Relaxed structures: MgS/Zn0.5625Mg0.4375S0.375Se0.625 on ZnSe0.8125Te0.1875(110)

Each layer is strained to the substrate's lattice, and an alloy is one quasirandom cell.

Bulk MgS, strained in its (110) plane (MgS), relaxed in r2SCAN+rVV10:
{"group": "Imm2", "cell": {"a": 3.944, "b": 4.052, "c": 5.73}, "sites": [["Mg", "2a", 0, 0, 0.2521], ["S", "2b", 0, 0.5, 0.4979]]}

Bulk Zn0.5625Mg0.4375S0.375Se0.625, strained in its (110) plane (7 Mg, 6 S, 10 Se and 9 Zn atoms), relaxed in r2SCAN+rVV10:
32
Lattice="8.1034 0 0 0 11.46 0 0 0 7.9472" pbc="T T T"
Se 1.942 4.276 1.007
Se 6.168 4.334 0.965
Mg 4.05 5.739 1.024
Zn 0.019 5.816 0.978
S 2.005 10.084 0.956
S 6.089 10.11 0.96
Zn 0.015 11.394 1.011
Zn 4.029 11.365 0.957
Se 3.999 1.393 2.906
S 8.101 7.153 2.907
Mg 2.006 8.569 2.889
Mg 6.085 8.558 2.869
S 0.069 1.303 2.95
Zn 1.936 2.751 2.953
Mg 6.189 2.752 2.957
S 4.043 7.209 2.961
Zn 0.021 0.02 4.923
Se 1.995 4.223 4.944
Mg 4.044 5.783 4.942
Se 6.096 4.273 5.002
Mg 0.001 5.848 5.003
Se 1.946 9.985 5.012
Se 6.168 10 4.989
Mg 4.049 11.413 4.997
Se 8.098 1.396 6.965
Se 4.048 1.479 7.026
Zn 1.991 2.839 6.968
Zn 6.103 2.841 6.984
Se 4.048 7.337 6.985
S 8.102 7.267 7.057
Zn 1.931 8.641 7.058
Zn 6.167 8.669 7.053

A superlattice of the two layers (46 Mg, 44 S, 20 Se and 18 Zn atoms), relaxed in r2SCAN:
128
Lattice="8.1034 0 0 0 11.46 0 0 0 31.672" pbc="T T T"
S 2.004 4.296 0.979
S 6.094 4.296 1.007
Mg 4.049 5.666 1.02
Mg 8.1 5.723 0.966
S 2.011 9.984 1.016
S 6.086 9.978 1.002
Mg 4.05 11.369 1.05
Mg 8.099 11.386 1.015
Mg 2.017 2.801 2.939
S 4.046 1.396 2.997
S 8.099 1.394 2.975
Mg 6.076 2.796 2.955
S 4.046 7.116 2.997
S 8.099 7.12 2.979
Mg 2.021 8.512 2.978
Mg 6.073 8.512 2.971
S 2.019 4.249 4.928
S 6.072 4.251 4.935
Mg 8.098 5.653 4.943
S 2.02 9.987 4.94
S 6.071 9.987 4.936
Mg 8.098 11.392 4.944
Mg 4.045 5.652 4.956
Mg 4.045 11.392 4.958
S 4.045 1.393 6.923
S 8.097 1.389 6.917
Mg 2.018 2.795 6.904
Mg 6.073 2.793 6.905
S 4.045 7.123 6.917
S 8.097 7.118 6.915
Mg 2.018 8.525 6.908
Mg 6.073 8.526 6.907
S 2.019 4.258 8.874
S 6.073 4.26 8.869
Mg 4.046 5.659 8.882
Mg 8.098 5.662 8.891
S 2.018 9.984 8.878
S 6.074 9.984 8.88
Mg 4.046 11.389 8.887
Mg 8.098 11.393 8.891
S 4.048 1.403 10.848
Mg 6.074 2.807 10.838
Mg 2.019 8.512 10.838
Mg 6.076 8.511 10.843
S 8.1 1.404 10.86
Mg 2.022 2.81 10.852
S 4.047 7.112 10.853
S 8.1 7.105 10.877
S 2.026 4.256 12.837
S 6.075 4.257 12.813
Mg 4.051 5.674 12.844
S 2.02 9.997 12.781
S 6.081 9.991 12.793
Mg 4.052 11.379 12.799
Mg 8.101 11.385 12.819
Mg 8.102 5.666 12.877
Mg 6.089 2.748 14.746
S 0 1.335 14.826
S 4.054 1.353 14.78
Mg 2.016 2.742 14.772
S 0.008 7.174 14.835
S 4.053 7.214 14.767
Mg 2.019 8.601 14.783
Mg 6.092 8.605 14.806
Se 6.144 4.362 16.727
S 2.025 10.129 16.712
S 6.093 10.153 16.73
Zn 4.043 11.422 16.679
Se 1.966 4.312 16.797
Zn 0.02 5.817 16.765
Mg 4.046 5.807 16.761
Zn 0.025 11.449 16.764
Se 4.004 1.438 18.642
Mg 2.007 8.623 18.648
S 0.063 1.358 18.71
Zn 1.941 2.797 18.74
Mg 6.178 2.807 18.736
S 0.005 7.2 18.67
S 4.055 7.274 18.698
Mg 6.104 8.627 18.655
Zn 0.022 0.076 20.689
Se 2.001 4.274 20.722
Mg 4.04 5.832 20.678
Mg 4.046 0.018 20.752
Se 6.099 4.333 20.773
Mg 0.01 5.898 20.769
Se 1.952 10.041 20.77
Se 6.165 10.063 20.767
Se 0.002 1.458 22.734
Se 4.05 7.376 22.733
Se 4.056 1.531 22.791
Zn 2.001 2.898 22.755
Zn 6.107 2.909 22.764
S 0.008 7.316 22.812
Zn 1.94 8.696 22.817
Zn 6.168 8.706 22.818
Se 1.948 4.336 24.739
Se 6.162 4.391 24.704
Mg 4.045 5.811 24.744
Zn 0.018 5.874 24.687
S 2.014 10.132 24.672
S 6.099 10.152 24.677
Zn 0.022 11.447 24.724
Zn 4.04 11.409 24.671
Se 4.002 1.432 26.629
S 0.005 7.226 26.61
Mg 2.011 8.633 26.617
Mg 6.099 8.635 26.611
S 0.064 1.352 26.666
Zn 1.939 2.792 26.673
Mg 6.179 2.798 26.698
S 4.053 7.282 26.678
Mg 4.037 5.82 28.63
Mg 4.042 0.034 28.749
Zn 0.024 0.085 28.653
Se 1.998 4.276 28.657
Se 6.099 4.335 28.737
Mg 0.009 5.894 28.673
Se 6.158 10.065 28.741
Se 1.956 10.039 28.76
Se 8.103 1.516 30.66
Zn 2.009 2.951 30.728
S 0.002 7.274 30.718
Se 4.047 7.296 30.715
Zn 6.157 8.634 30.75
Se 4.052 1.568 30.77
Zn 6.094 2.954 30.761
Zn 1.944 8.63 30.777
